Relaxed surfaces of Sr3Pd2 (I4/mmm)

Miller indices refer to the conventional cell with roughly a = 3.9 Å, c = 20.5 Å. A slab's termination, or an adsorbate's site, needn't be the most stable one. Unless it was free, the lattice is the bulk crystal's, which may come from another functional.

A (001) slab (2 Pd and 3 Sr atoms), relaxed in r2SCAN+rVV10:
5
Lattice="3.7358 0 0 0 3.7358 0 0 0 22.6095" pbc="T T F"
Sr 0 0 7.697
Pd 1.868 1.868 9.359
Sr 0 0 11.305
Pd 1.868 1.868 13.251
Sr 0 0 14.913

A (107) slab (12 Pd and 18 Sr atoms), relaxed in r2SCAN+rVV10 with the first 10 atoms held:
30
Lattice="3.7358 0 0 -1.8679 17.0137 0 0 0 28.1115" pbc="T T F"
Sr 0 5.881 12.481
Pd 1.868 8.441 12.635
Sr 0 11.059 12.861
Pd 1.868 13.677 13.086
Sr 0 16.236 13.241
Sr 0 3.01 14.871
Pd 1.868 5.569 15.026
Sr 0 8.188 15.251
Pd 1.868 10.806 15.476
Sr 0 13.365 15.631
Sr 0 12.117 7.586
Sr 0 16.828 7.953
Sr 1.868 4.537 8.307
Pd 1.868 14.403 8.315
Pd 0 2.18 8.73
Sr 0 8.839 9.999
Pd 1.868 11.405 10.026
Pd 1.868 16.587 10.504
Sr 0 13.969 10.625
Sr 1.868 2.046 11.072
Sr 0 0.187 17.039
Sr 0 5.277 17.487
Pd 1.868 2.66 17.607
Pd 1.868 7.841 18.086
Sr 0 10.407 18.112
Pd 1.868 0.052 19.381
Pd 1.868 4.844 19.796
Sr 1.868 14.709 19.804
Sr 0 2.418 20.158
Sr 0 7.129 20.525
